Relaxed structures from a DFT study of these cases:
- a 2-atom Cu cluster on bare MgO(100)
- a single Cu adatom on bare MgO(100)
- a 3-atom Cu cluster on bare MgO(100)
- a 4-atom Cu cluster on bare MgO(100)
- a 5-atom Cu cluster on bare MgO(100)
- a 6-atom Cu cluster on bare MgO(100)

They can include metastable forms and reference structures, such as a clean host or a free molecule. Learned potentials proposed many of the starting structures, and made any amorphous part.

A slab (Cu4Mg48O48), relaxed in r2SCAN+rVV10 with the first 32 atoms held:
100
Lattice="11.8655 0 0 0 11.8655 0 0 0 22.7" pbc="T T F"
O 1.465 1.476 2
O 4.431 1.476 2
O 7.398 1.476 2
O 10.364 1.476 2
Mg 2.948 2.96 2.04
Mg 5.915 2.96 2.04
Mg 8.881 2.96 2.04
Mg 11.847 2.96 2.04
O 1.465 4.443 2
O 4.431 4.443 2
O 7.398 4.443 2
O 10.364 4.443 2
Mg 2.948 5.926 2.04
Mg 5.915 5.926 2.04
Mg 8.881 5.926 2.04
Mg 11.847 5.926 2.04
O 1.465 7.409 2
O 4.431 7.409 2
O 7.398 7.409 2
O 10.364 7.409 2
Mg 2.948 8.892 2.04
Mg 5.915 8.892 2.04
Mg 8.881 8.892 2.04
Mg 11.847 8.892 2.04
O 1.465 10.376 2
O 4.431 10.376 2
O 7.398 10.376 2
O 10.364 10.376 2
Mg 2.948 11.859 2.04
Mg 5.915 11.859 2.04
Mg 8.881 11.859 2.04
Mg 11.847 11.859 2.04
Mg 1.464 1.477 4.118
Mg 4.428 1.48 4.116
Mg 7.399 1.477 4.121
Mg 10.366 1.479 4.119
O 2.946 2.96 4.115
O 5.912 2.962 4.114
O 8.883 2.962 4.114
O 11.849 2.96 4.115
Mg 1.465 4.441 4.117
Mg 4.427 4.439 4.116
Mg 7.398 4.439 4.12
Mg 10.368 4.438 4.116
O 2.948 5.924 4.115
O 5.918 5.93 4.125
O 8.877 5.93 4.124
O 11.849 5.924 4.114
Mg 1.465 7.408 4.117
Mg 4.425 7.405 4.118
Mg 7.398 7.405 4.113
Mg 10.371 7.404 4.117
O 2.95 8.893 4.117
O 5.925 8.89 4.139
O 8.87 8.89 4.139
O 11.846 8.892 4.116
Mg 1.465 10.378 4.117
Mg 4.428 10.382 4.121
Mg 7.399 10.382 4.109
Mg 10.367 10.383 4.122
O 2.948 11.86 4.116
O 5.917 11.854 4.126
O 8.878 11.854 4.129
O 11.848 11.86 4.116
Mg 5.884 0.044 6.219
Mg 8.912 0.045 6.241
O 1.465 1.477 6.232
O 4.422 1.486 6.227
O 7.395 1.488 6.208
O 10.374 1.488 6.227
Mg 2.944 2.96 6.2
Mg 5.916 2.96 6.202
Mg 8.88 2.96 6.204
Mg 11.85 2.959 6.201
O 1.465 4.443 6.231
O 4.425 4.438 6.229
O 7.398 4.441 6.229
O 10.37 4.437 6.229
Mg 2.941 5.923 6.2
Mg 5.886 5.888 6.208
Mg 8.91 5.887 6.208
Mg 11.855 5.923 6.199
O 1.466 7.409 6.23
O 4.42 7.4 6.22
O 10.377 7.397 6.217
Mg 2.934 8.893 6.202
Mg 5.835 8.887 6.217
Mg 8.967 8.882 6.214
Mg 11.862 8.893 6.202
O 1.466 10.376 6.23
O 4.424 10.384 6.226
O 7.387 10.392 6.233
O 10.373 10.381 6.221
Mg 2.941 11.862 6.202
Mg 11.854 11.862 6.204
O 7.395 7.369 6.272
Cu 7.476 10.278 8.127
Cu 7.43 7.794 8.214
Cu 7.814 11.495 10.021
Cu 7.617 9.127 10.062

A slab (Cu4Mg48O48), relaxed in r2SCAN+rVV10 with the first 32 atoms held:
100
Lattice="11.8655 0 0 0 11.8655 0 0 0 22.7" pbc="T T F"
O 1.465 1.476 2
O 4.431 1.476 2
O 7.398 1.476 2
O 10.364 1.476 2
Mg 2.948 2.96 2.04
Mg 5.915 2.96 2.04
Mg 8.881 2.96 2.04
Mg 11.847 2.96 2.04
O 1.465 4.443 2
O 4.431 4.443 2
O 7.398 4.443 2
O 10.364 4.443 2
Mg 2.948 5.926 2.04
Mg 5.915 5.926 2.04
Mg 8.881 5.926 2.04
Mg 11.847 5.926 2.04
O 1.465 7.409 2
O 4.431 7.409 2
O 7.398 7.409 2
O 10.364 7.409 2
Mg 2.948 8.892 2.04
Mg 5.915 8.892 2.04
Mg 8.881 8.892 2.04
Mg 11.847 8.892 2.04
O 1.465 10.376 2
O 4.431 10.376 2
O 7.398 10.376 2
O 10.364 10.376 2
Mg 2.948 11.859 2.04
Mg 5.915 11.859 2.04
Mg 8.881 11.859 2.04
Mg 11.847 11.859 2.04
Mg 1.466 1.477 4.122
Mg 4.43 1.477 4.119
Mg 7.394 1.481 4.117
Mg 10.367 1.477 4.124
O 2.95 2.96 4.118
O 5.913 2.96 4.118
O 8.877 2.962 4.116
O 11.85 2.962 4.117
Mg 1.469 4.438 4.118
Mg 4.431 4.441 4.118
Mg 7.394 4.439 4.118
Mg 10.364 4.439 4.122
O 2.95 5.923 4.116
O 5.914 5.924 4.117
O 8.883 5.929 4.125
O 11.844 5.929 4.125
Mg 1.472 7.404 4.118
Mg 4.431 7.408 4.118
Mg 7.393 7.405 4.12
Mg 10.364 7.405 4.116
O 2.948 8.892 4.117
O 5.916 8.893 4.119
O 8.89 8.89 4.14
O 11.837 8.889 4.141
Mg 1.467 10.384 4.125
Mg 4.43 10.378 4.118
Mg 7.394 10.381 4.122
Mg 10.366 10.382 4.113
O 2.95 11.861 4.118
O 5.914 11.86 4.118
O 8.881 11.855 4.125
O 11.844 11.855 4.131
Mg 8.85 0.043 6.216
O 1.475 1.488 6.232
O 4.432 1.477 6.236
O 7.389 1.486 6.232
O 10.36 1.488 6.213
Mg 2.951 2.959 6.205
Mg 5.911 2.96 6.204
Mg 8.883 2.96 6.205
Mg 11.846 2.959 6.208
O 1.471 4.437 6.234
O 4.432 4.443 6.236
O 7.392 4.438 6.234
O 10.364 4.44 6.234
Mg 0.011 5.886 6.212
Mg 2.956 5.923 6.203
Mg 5.907 5.924 6.203
Mg 8.852 5.888 6.211
O 1.479 7.396 6.22
O 4.432 7.409 6.234
O 7.387 7.401 6.227
Mg 0.073 8.883 6.218
Mg 2.964 8.893 6.205
Mg 5.901 8.893 6.205
Mg 8.803 8.889 6.223
O 1.476 10.381 6.222
O 4.432 10.376 6.234
O 7.39 10.384 6.232
O 10.345 10.394 6.233
Mg 2.954 11.861 6.208
Mg 5.907 11.862 6.205
Mg 0.014 0.046 6.261
O 10.359 7.366 6.276
Cu 10.492 10.28 8.123
Cu 10.424 7.798 8.214
Cu 10.756 9.133 10.043
Cu 11.089 11.497 9.954

A slab (Cu4Mg48O48), relaxed in PBEsol with the first 32 atoms held:
100
Lattice="11.8655 0 0 0 11.8655 0 0 0 22.7" pbc="T T F"
O 1.465 1.476 2
O 4.431 1.476 2
O 7.398 1.476 2
O 10.364 1.476 2
Mg 2.948 2.96 2.04
Mg 5.915 2.96 2.04
Mg 8.881 2.96 2.04
Mg 11.847 2.96 2.04
O 1.465 4.443 2
O 4.431 4.443 2
O 7.398 4.443 2
O 10.364 4.443 2
Mg 2.948 5.926 2.04
Mg 5.915 5.926 2.04
Mg 8.881 5.926 2.04
Mg 11.847 5.926 2.04
O 1.465 7.409 2
O 4.431 7.409 2
O 7.398 7.409 2
O 10.364 7.409 2
Mg 2.948 8.892 2.04
Mg 5.915 8.892 2.04
Mg 8.881 8.892 2.04
Mg 11.847 8.892 2.04
O 1.465 10.376 2
O 4.431 10.376 2
O 7.398 10.376 2
O 10.364 10.376 2
Mg 2.948 11.859 2.04
Mg 5.915 11.859 2.04
Mg 8.881 11.859 2.04
Mg 11.847 11.859 2.04
O 5.917 -0.001 4.125
O 8.879 -0.001 4.125
Mg 1.465 1.477 4.137
Mg 4.436 1.479 4.13
Mg 7.398 1.478 4.128
Mg 10.359 1.479 4.13
O 2.949 2.96 4.132
O 5.916 2.96 4.129
O 8.88 2.96 4.129
O 11.846 2.96 4.132
Mg 1.465 4.443 4.137
Mg 4.436 4.44 4.13
Mg 7.398 4.441 4.129
Mg 10.359 4.44 4.13
O 2.942 5.93 4.141
O 5.917 5.92 4.125
O 8.879 5.92 4.125
O 11.853 5.93 4.141
Mg 1.465 7.412 4.139
Mg 4.436 7.407 4.136
Mg 7.398 7.408 4.13
Mg 10.359 7.407 4.136
O 5.916 8.892 4.126
O 8.88 8.892 4.126
Mg 1.465 10.373 4.138
Mg 4.436 10.377 4.136
Mg 7.398 10.376 4.13
Mg 10.359 10.377 4.136
O 2.942 11.855 4.142
O 11.853 11.855 4.141
O 2.933 8.892 4.177
O 11.863 8.892 4.176
Mg 2.989 0.034 6.238
Mg 11.806 0.034 6.238
Mg 2.949 2.959 6.228
Mg 5.919 2.959 6.225
Mg 8.877 2.959 6.225
Mg 11.847 2.959 6.228
Mg 2.989 5.885 6.238
Mg 5.926 5.923 6.222
Mg 8.869 5.923 6.223
Mg 11.806 5.885 6.238
O 4.461 7.387 6.231
O 10.335 7.386 6.231
Mg 5.934 8.892 6.231
Mg 8.862 8.893 6.232
O 4.461 10.398 6.231
O 10.335 10.398 6.231
Mg 5.926 11.862 6.222
Mg 8.869 11.862 6.223
O 1.465 1.484 6.268
O 4.44 1.487 6.264
O 7.398 1.478 6.263
O 10.356 1.487 6.264
O 1.465 4.436 6.268
O 4.44 4.432 6.264
O 7.398 4.441 6.264
O 10.356 4.432 6.264
O 1.465 7.337 6.33
O 7.398 7.408 6.261
Mg 3.069 8.892 6.318
Mg 11.726 8.893 6.317
O 1.465 10.448 6.331
O 7.398 10.377 6.26
Cu 1.463 7.73 8.223
Cu 1.463 10.053 8.223
Cu 3.238 8.891 9.2
Cu 11.553 8.891 9.199

A slab (Cu4Mg48O48), relaxed in rev-vdW-DF2 with the first 32 atoms held:
100
Lattice="11.8655 0 0 0 11.8655 0 0 0 22.7" pbc="T T F"
O 1.465 1.476 2
O 4.431 1.476 2
O 7.398 1.476 2
O 10.364 1.476 2
Mg 2.948 2.96 2.04
Mg 5.915 2.96 2.04
Mg 8.881 2.96 2.04
Mg 11.847 2.96 2.04
O 1.465 4.443 2
O 4.431 4.443 2
O 7.398 4.443 2
O 10.364 4.443 2
Mg 2.948 5.926 2.04
Mg 5.915 5.926 2.04
Mg 8.881 5.926 2.04
Mg 11.847 5.926 2.04
O 1.465 7.409 2
O 4.431 7.409 2
O 7.398 7.409 2
O 10.364 7.409 2
Mg 2.948 8.892 2.04
Mg 5.915 8.892 2.04
Mg 8.881 8.892 2.04
Mg 11.847 8.892 2.04
O 1.465 10.376 2
O 4.431 10.376 2
O 7.398 10.376 2
O 10.364 10.376 2
Mg 2.948 11.859 2.04
Mg 5.915 11.859 2.04
Mg 8.881 11.859 2.04
Mg 11.847 11.859 2.04
Mg 4.436 1.479 4.146
Mg 7.398 1.478 4.145
Mg 10.359 1.479 4.146
O 2.949 2.96 4.149
O 5.915 2.96 4.146
O 8.88 2.96 4.146
O 11.846 2.96 4.149
Mg 4.436 4.44 4.146
Mg 7.398 4.442 4.146
Mg 10.359 4.44 4.147
O 5.917 5.92 4.141
O 8.879 5.921 4.141
Mg 7.398 7.408 4.146
O 5.916 8.892 4.141
O 8.879 8.892 4.141
Mg 7.398 10.376 4.146
O 5.917 11.864 4.141
O 8.879 11.864 4.142
Mg 1.465 1.477 4.152
Mg 1.465 4.442 4.152
O 2.942 5.929 4.157
O 11.853 5.929 4.157
Mg 1.465 7.412 4.157
Mg 4.436 7.408 4.152
Mg 10.36 7.408 4.152
O 2.933 8.892 4.191
O 11.862 8.892 4.191
Mg 1.465 10.373 4.157
Mg 4.436 10.377 4.152
Mg 10.36 10.377 4.152
O 2.942 11.856 4.157
O 11.853 11.856 4.157
Mg 2.986 0.031 6.27
Mg 11.809 0.031 6.27
O 1.465 1.482 6.298
O 4.439 1.486 6.294
O 7.398 1.478 6.293
O 10.357 1.486 6.294
Mg 2.948 2.959 6.265
Mg 5.918 2.96 6.263
Mg 8.877 2.96 6.263
Mg 11.847 2.959 6.265
O 1.465 4.437 6.298
O 4.439 4.434 6.294
O 7.398 4.441 6.293
O 10.357 4.434 6.294
Mg 2.986 5.888 6.27
Mg 5.925 5.924 6.26
Mg 8.87 5.925 6.26
Mg 11.809 5.888 6.27
O 4.457 7.389 6.259
O 7.398 7.409 6.29
O 10.339 7.388 6.259
Mg 3.061 8.892 6.349
Mg 5.932 8.892 6.266
Mg 8.864 8.893 6.267
Mg 11.734 8.893 6.35
O 4.457 10.396 6.259
O 7.398 10.376 6.29
O 10.339 10.396 6.259
Mg 5.925 11.86 6.26
Mg 8.87 11.86 6.26
O 1.465 7.347 6.369
O 1.465 10.438 6.369
Cu 1.465 7.72 8.312
Cu 1.465 10.064 8.313
Cu 11.482 8.891 9.244
Cu 3.308 8.892 9.252

A slab (Cu4Mg48O48), relaxed in PBEsol with the first 32 atoms held:
100
Lattice="11.8655 0 0 0 11.8655 0 0 0 22.7" pbc="T T F"
O 1.465 1.476 2
O 4.431 1.476 2
O 7.398 1.476 2
O 10.364 1.476 2
Mg 2.948 2.96 2.04
Mg 5.915 2.96 2.04
Mg 8.881 2.96 2.04
Mg 11.847 2.96 2.04
O 1.465 4.443 2
O 4.431 4.443 2
O 7.398 4.443 2
O 10.364 4.443 2
Mg 2.948 5.926 2.04
Mg 5.915 5.926 2.04
Mg 8.881 5.926 2.04
Mg 11.847 5.926 2.04
O 1.465 7.409 2
O 4.431 7.409 2
O 7.398 7.409 2
O 10.364 7.409 2
Mg 2.948 8.892 2.04
Mg 5.915 8.892 2.04
Mg 8.881 8.892 2.04
Mg 11.847 8.892 2.04
O 1.465 10.376 2
O 4.431 10.376 2
O 7.398 10.376 2
O 10.364 10.376 2
Mg 2.948 11.859 2.04
Mg 5.915 11.859 2.04
Mg 8.881 11.859 2.04
Mg 11.847 11.859 2.04
Mg 1.464 1.477 4.133
Mg 4.428 1.48 4.131
Mg 7.399 1.477 4.136
Mg 10.366 1.479 4.134
O 2.946 2.96 4.129
O 5.912 2.962 4.128
O 8.883 2.962 4.128
O 11.849 2.96 4.129
Mg 1.465 4.441 4.132
Mg 4.428 4.439 4.131
Mg 7.398 4.44 4.135
Mg 10.368 4.438 4.131
O 2.948 5.924 4.128
O 5.918 5.93 4.139
O 8.877 5.93 4.139
O 11.849 5.924 4.128
Mg 1.465 7.408 4.132
Mg 4.426 7.405 4.133
Mg 7.398 7.405 4.127
Mg 10.371 7.404 4.132
O 2.95 8.893 4.13
O 11.846 8.892 4.129
Mg 1.465 10.378 4.132
Mg 4.428 10.381 4.136
Mg 7.399 10.382 4.123
Mg 10.367 10.383 4.137
O 2.948 11.86 4.13
O 5.917 11.854 4.14
O 8.877 11.854 4.144
O 11.848 11.86 4.13
O 5.925 8.891 4.155
O 8.87 8.89 4.155
Mg 5.884 0.044 6.247
O 7.395 1.488 6.239
Mg 2.944 2.96 6.226
Mg 5.915 2.96 6.228
Mg 8.88 2.96 6.23
Mg 11.85 2.959 6.227
Mg 2.941 5.923 6.226
Mg 5.886 5.888 6.236
Mg 8.911 5.887 6.236
Mg 11.856 5.923 6.225
O 10.379 7.397 6.247
Mg 2.933 8.893 6.228
Mg 5.834 8.887 6.246
Mg 8.968 8.883 6.243
Mg 11.862 8.893 6.228
Mg 2.941 11.862 6.228
Mg 11.854 11.862 6.23
Mg 8.913 0.045 6.27
O 1.465 1.477 6.263
O 4.422 1.487 6.259
O 10.374 1.488 6.258
O 1.465 4.443 6.263
O 4.425 4.437 6.261
O 7.398 4.44 6.26
O 10.371 4.437 6.261
O 1.466 7.409 6.262
O 4.418 7.399 6.251
O 7.395 7.367 6.301
O 1.466 10.376 6.262
O 4.423 10.385 6.256
O 7.387 10.393 6.263
O 10.375 10.382 6.251
Cu 7.429 7.794 8.238
Cu 7.477 10.28 8.155
Cu 7.606 9.12 10.089
Cu 7.8 11.487 10.063

A slab (Cu4Mg48O48), relaxed in rev-vdW-DF2 with the first 32 atoms held:
100
Lattice="11.8655 0 0 0 11.8655 0 0 0 22.7" pbc="T T F"
O 1.465 1.476 2
O 4.431 1.476 2
O 7.398 1.476 2
O 10.364 1.476 2
Mg 2.948 2.96 2.04
Mg 5.915 2.96 2.04
Mg 8.881 2.96 2.04
Mg 11.847 2.96 2.04
O 1.465 4.443 2
O 4.431 4.443 2
O 7.398 4.443 2
O 10.364 4.443 2
Mg 2.948 5.926 2.04
Mg 5.915 5.926 2.04
Mg 8.881 5.926 2.04
Mg 11.847 5.926 2.04
O 1.465 7.409 2
O 4.431 7.409 2
O 7.398 7.409 2
O 10.364 7.409 2
Mg 2.948 8.892 2.04
Mg 5.915 8.892 2.04
Mg 8.881 8.892 2.04
Mg 11.847 8.892 2.04
O 1.465 10.376 2
O 4.431 10.376 2
O 7.398 10.376 2
O 10.364 10.376 2
Mg 2.948 11.859 2.04
Mg 5.915 11.859 2.04
Mg 8.881 11.859 2.04
Mg 11.847 11.859 2.04
Mg 1.464 1.477 4.149
Mg 4.428 1.48 4.147
Mg 10.366 1.478 4.15
O 2.946 2.96 4.147
O 5.912 2.962 4.145
O 8.883 2.962 4.146
O 11.849 2.96 4.147
Mg 1.465 4.441 4.148
Mg 4.428 4.439 4.147
Mg 10.368 4.439 4.148
O 2.947 5.925 4.146
O 11.849 5.924 4.146
Mg 1.465 7.408 4.148
Mg 4.426 7.405 4.15
Mg 7.398 7.405 4.144
Mg 10.37 7.404 4.149
O 2.95 8.893 4.148
O 11.847 8.893 4.147
Mg 1.465 10.377 4.148
Mg 7.399 10.381 4.142
O 2.948 11.86 4.148
O 11.848 11.86 4.148
Mg 7.399 1.477 4.153
Mg 7.398 4.44 4.151
O 5.917 5.93 4.155
O 8.878 5.93 4.155
O 5.924 8.891 4.172
O 8.871 8.89 4.172
Mg 4.428 10.381 4.153
Mg 10.367 10.382 4.154
O 5.916 11.854 4.156
O 8.878 11.854 4.159
Mg 5.884 0.043 6.282
Mg 8.912 0.044 6.303
O 1.465 1.477 6.294
O 4.423 1.486 6.29
O 7.396 1.486 6.269
O 10.374 1.487 6.289
Mg 2.945 2.96 6.264
Mg 5.916 2.96 6.266
Mg 8.88 2.96 6.267
Mg 11.85 2.96 6.265
O 1.465 4.443 6.293
O 4.425 4.438 6.292
O 7.398 4.44 6.29
O 10.37 4.437 6.291
Mg 2.941 5.923 6.264
Mg 5.887 5.889 6.272
Mg 8.909 5.888 6.272
Mg 11.855 5.923 6.263
O 1.466 7.409 6.292
O 4.42 7.4 6.282
O 7.395 7.371 6.333
O 10.377 7.398 6.279
Mg 2.934 8.893 6.266
Mg 5.839 8.887 6.284
Mg 8.963 8.883 6.281
Mg 11.861 8.893 6.266
O 1.465 10.376 6.293
O 4.425 10.384 6.289
O 7.388 10.391 6.305
O 10.372 10.382 6.284
Mg 2.941 11.862 6.266
Mg 11.854 11.862 6.268
Cu 7.48 10.304 8.228
Cu 7.429 7.782 8.315
Cu 7.604 9.123 10.189
Cu 7.793 11.536 10.161

A slab (Cu5Mg48O48, net moment 1 μB), relaxed in r2SCAN+rVV10 with the first 32 atoms held:
101
Lattice="11.8655 0 0 0 11.8655 0 0 0 22.7" pbc="T T F"
O 1.465 1.476 2
O 4.431 1.476 2
O 7.398 1.476 2
O 10.364 1.476 2
Mg 2.948 2.96 2.04
Mg 5.915 2.96 2.04
Mg 8.881 2.96 2.04
Mg 11.847 2.96 2.04
O 1.465 4.443 2
O 4.431 4.443 2
O 7.398 4.443 2
O 10.364 4.443 2
Mg 2.948 5.926 2.04
Mg 5.915 5.926 2.04
Mg 8.881 5.926 2.04
Mg 11.847 5.926 2.04
O 1.465 7.409 2
O 4.431 7.409 2
O 7.398 7.409 2
O 10.364 7.409 2
Mg 2.948 8.892 2.04
Mg 5.915 8.892 2.04
Mg 8.881 8.892 2.04
Mg 11.847 8.892 2.04
O 1.465 10.376 2
O 4.431 10.376 2
O 7.398 10.376 2
O 10.364 10.376 2
Mg 2.948 11.859 2.04
Mg 5.915 11.859 2.04
Mg 8.881 11.859 2.04
Mg 11.847 11.859 2.04
Mg 1.465 1.476 4.119
Mg 4.426 1.479 4.117
Mg 7.397 1.479 4.123
Mg 10.368 1.481 4.115
O 2.946 2.962 4.116
O 5.915 2.96 4.118
O 8.882 2.958 4.117
O 11.847 2.959 4.115
Mg 1.462 4.44 4.115
Mg 4.432 4.443 4.125
Mg 7.399 4.441 4.118
Mg 10.366 4.441 4.116
O 2.951 5.928 4.125
O 5.908 5.931 4.129
O 8.884 5.923 4.112
O 11.847 5.924 4.114
Mg 1.466 7.412 4.125
Mg 4.423 7.404 4.106
Mg 7.401 7.403 4.118
Mg 10.369 7.405 4.115
O 2.953 8.884 4.133
O 5.919 8.891 4.136
O 8.875 8.902 4.127
O 11.844 8.893 4.116
Mg 1.465 10.377 4.119
Mg 4.424 10.376 4.121
Mg 7.402 10.382 4.101
Mg 10.368 10.377 4.122
O 2.945 11.862 4.114
O 5.926 11.854 4.127
O 8.877 11.855 4.126
O 11.843 11.861 4.116
Mg 5.872 0.036 6.217
Mg 8.916 0.031 6.204
O 1.463 1.478 6.231
O 4.422 1.487 6.226
O 7.399 1.478 6.231
O 10.37 1.484 6.232
Mg 2.945 2.955 6.202
Mg 5.913 2.961 6.205
Mg 8.882 2.965 6.201
Mg 11.848 2.96 6.2
O 1.457 4.436 6.23
O 4.429 4.439 6.232
O 7.406 4.435 6.228
O 10.365 4.442 6.23
Mg 2.91 5.893 6.207
Mg 5.947 5.888 6.235
Mg 8.889 5.917 6.197
Mg 11.843 5.924 6.199
O 1.454 7.403 6.219
O 7.415 7.402 6.192
O 10.37 7.402 6.229
Mg 5.906 8.877 6.202
Mg 8.922 8.858 6.209
Mg 11.849 8.892 6.203
O 1.447 10.39 6.22
O 4.435 10.384 6.179
O 10.364 10.376 6.235
Mg 2.943 11.862 6.211
Mg 11.853 11.862 6.201
O 4.42 7.368 6.264
Mg 2.9 8.937 6.266
O 7.441 10.407 6.301
Cu 4.444 7.664 8.202
Cu 7.041 10.154 8.191
Cu 6.649 7.976 8.984
Cu 2.856 8.972 9.263
Cu 5.065 9.656 9.29

A slab (Cu5Mg48O48, net moment 1 μB), relaxed in r2SCAN+rVV10 with the first 32 atoms held:
101
Lattice="11.8655 0 0 0 11.8655 0 0 0 22.7" pbc="T T F"
O 1.465 1.476 2
O 4.431 1.476 2
O 7.398 1.476 2
O 10.364 1.476 2
Mg 2.948 2.96 2.04
Mg 5.915 2.96 2.04
Mg 8.881 2.96 2.04
Mg 11.847 2.96 2.04
O 1.465 4.443 2
O 4.431 4.443 2
O 7.398 4.443 2
O 10.364 4.443 2
Mg 2.948 5.926 2.04
Mg 5.915 5.926 2.04
Mg 8.881 5.926 2.04
Mg 11.847 5.926 2.04
O 1.465 7.409 2
O 4.431 7.409 2
O 7.398 7.409 2
O 10.364 7.409 2
Mg 2.948 8.892 2.04
Mg 5.915 8.892 2.04
Mg 8.881 8.892 2.04
Mg 11.847 8.892 2.04
O 1.465 10.376 2
O 4.431 10.376 2
O 7.398 10.376 2
O 10.364 10.376 2
Mg 2.948 11.859 2.04
Mg 5.915 11.859 2.04
Mg 8.881 11.859 2.04
Mg 11.847 11.859 2.04
Mg 1.464 1.476 4.118
Mg 4.426 1.479 4.116
Mg 7.398 1.479 4.12
Mg 10.369 1.479 4.115
O 2.946 2.96 4.115
O 5.914 2.96 4.116
O 8.883 2.958 4.116
O 11.847 2.959 4.115
Mg 1.462 4.44 4.115
Mg 4.428 4.44 4.122
Mg 7.399 4.439 4.121
Mg 10.369 4.438 4.116
O 2.949 5.925 4.121
O 5.917 5.934 4.137
O 8.881 5.927 4.121
O 11.847 5.923 4.116
Mg 1.468 7.414 4.127
Mg 4.418 7.405 4.113
Mg 7.401 7.402 4.118
Mg 10.371 7.406 4.121
O 2.952 8.888 4.129
O 5.925 8.888 4.144
O 8.87 8.894 4.139
O 11.844 8.893 4.118
Mg 1.467 10.374 4.123
Mg 4.414 10.382 4.117
Mg 7.404 10.386 4.109
Mg 10.371 10.379 4.122
O 2.943 11.864 4.113
O 5.922 11.856 4.122
O 8.88 11.856 4.123
O 11.845 11.86 4.117
Mg 5.879 0.041 6.215
Mg 8.913 0.032 6.206
O 1.464 1.478 6.233
O 4.424 1.486 6.228
O 7.398 1.48 6.23
O 10.369 1.483 6.233
Mg 2.944 2.954 6.204
Mg 5.913 2.954 6.206
Mg 8.882 2.957 6.203
Mg 11.85 2.958 6.203
O 1.458 4.435 6.231
O 4.423 4.431 6.226
O 7.408 4.428 6.226
O 10.37 4.436 6.233
Mg 2.908 5.896 6.209
Mg 5.917 5.853 6.242
Mg 8.916 5.889 6.205
Mg 11.851 5.925 6.205
O 1.456 7.404 6.223
O 4.409 7.378 6.229
O 10.375 7.401 6.232
Mg 5.85 8.947 6.193
Mg 8.95 8.886 6.226
Mg 11.857 8.891 6.21
O 1.45 10.387 6.23
O 4.424 10.398 6.182
O 10.369 10.381 6.232
Mg 2.941 11.864 6.212
Mg 11.854 11.862 6.206
O 7.442 7.376 6.264
Mg 2.901 8.928 6.296
O 7.424 10.421 6.269
Cu 4.555 7.559 8.188
Cu 6.994 7.697 8.214
Cu 7.199 10.08 8.213
Cu 3.321 9.009 9.486
Cu 5.665 9.048 9.583

A slab (Cu5Mg48O48, net moment 1 μB), relaxed in r2SCAN+rVV10 with the first 32 atoms held:
101
Lattice="11.8655 0 0 0 11.8655 0 0 0 22.7" pbc="T T F"
O 1.465 1.476 2
O 4.431 1.476 2
O 7.398 1.476 2
O 10.364 1.476 2
Mg 2.948 2.96 2.04
Mg 5.915 2.96 2.04
Mg 8.881 2.96 2.04
Mg 11.847 2.96 2.04
O 1.465 4.443 2
O 4.431 4.443 2
O 7.398 4.443 2
O 10.364 4.443 2
Mg 2.948 5.926 2.04
Mg 5.915 5.926 2.04
Mg 8.881 5.926 2.04
Mg 11.847 5.926 2.04
O 1.465 7.409 2
O 4.431 7.409 2
O 7.398 7.409 2
O 10.364 7.409 2
Mg 2.948 8.892 2.04
Mg 5.915 8.892 2.04
Mg 8.881 8.892 2.04
Mg 11.847 8.892 2.04
O 1.465 10.376 2
O 4.431 10.376 2
O 7.398 10.376 2
O 10.364 10.376 2
Mg 2.948 11.859 2.04
Mg 5.915 11.859 2.04
Mg 8.881 11.859 2.04
Mg 11.847 11.859 2.04
Mg 1.468 1.48 4.116
Mg 4.428 1.48 4.117
Mg 7.393 1.479 4.122
Mg 10.366 1.48 4.122
O 2.947 2.961 4.115
O 5.912 2.963 4.116
O 8.882 2.959 4.117
O 11.849 2.958 4.116
Mg 1.467 4.441 4.117
Mg 4.428 4.441 4.118
Mg 7.397 4.442 4.124
Mg 10.368 4.438 4.117
O 2.949 5.923 4.115
O 5.919 5.93 4.128
O 8.876 5.93 4.125
O 11.852 5.921 4.111
Mg 1.47 7.405 4.115
Mg 4.43 7.409 4.125
Mg 7.39 7.405 4.115
Mg 10.373 7.399 4.116
O 2.945 8.892 4.115
O 5.924 8.888 4.143
O 8.878 8.896 4.147
O 11.843 8.898 4.123
Mg 1.467 10.377 4.12
Mg 4.428 10.378 4.121
Mg 7.39 10.379 4.12
Mg 10.37 10.382 4.113
O 8.886 11.849 4.14
O 2.943 11.863 4.114
O 5.915 11.86 4.121
O 11.844 11.856 4.124
Mg 0.016 0.022 6.21
Mg 5.873 0.03 6.223
Mg 8.875 0.066 6.242
O 1.469 1.482 6.234
O 4.422 1.486 6.23
O 7.388 1.491 6.223
O 10.372 1.485 6.229
Mg 2.947 2.962 6.204
Mg 5.912 2.962 6.206
Mg 8.879 2.965 6.208
Mg 11.851 2.964 6.204
O 1.466 4.442 6.233
O 4.425 4.437 6.233
O 7.398 4.441 6.231
O 10.373 4.433 6.23
Mg 2.944 5.924 6.204
Mg 5.881 5.89 6.222
Mg 8.918 5.88 6.222
Mg 11.857 5.918 6.201
O 1.472 7.403 6.229
O 4.418 7.401 6.219
O 10.386 7.391 6.191
Mg 8.933 8.839 6.209
Mg 0.023 8.861 6.211
Mg 2.939 8.894 6.206
O 1.464 10.375 6.233
O 4.406 10.39 6.21
O 7.375 10.401 6.216
Mg 2.945 11.861 6.204
O 7.403 7.37 6.276
Mg 5.819 8.909 6.275
O 10.412 10.39 6.285
Cu 7.407 7.686 8.202
Cu 7.515 10.241 8.174
Cu 9.931 10.185 8.235
Cu 6.223 9.01 9.666
Cu 8.653 8.961 9.714
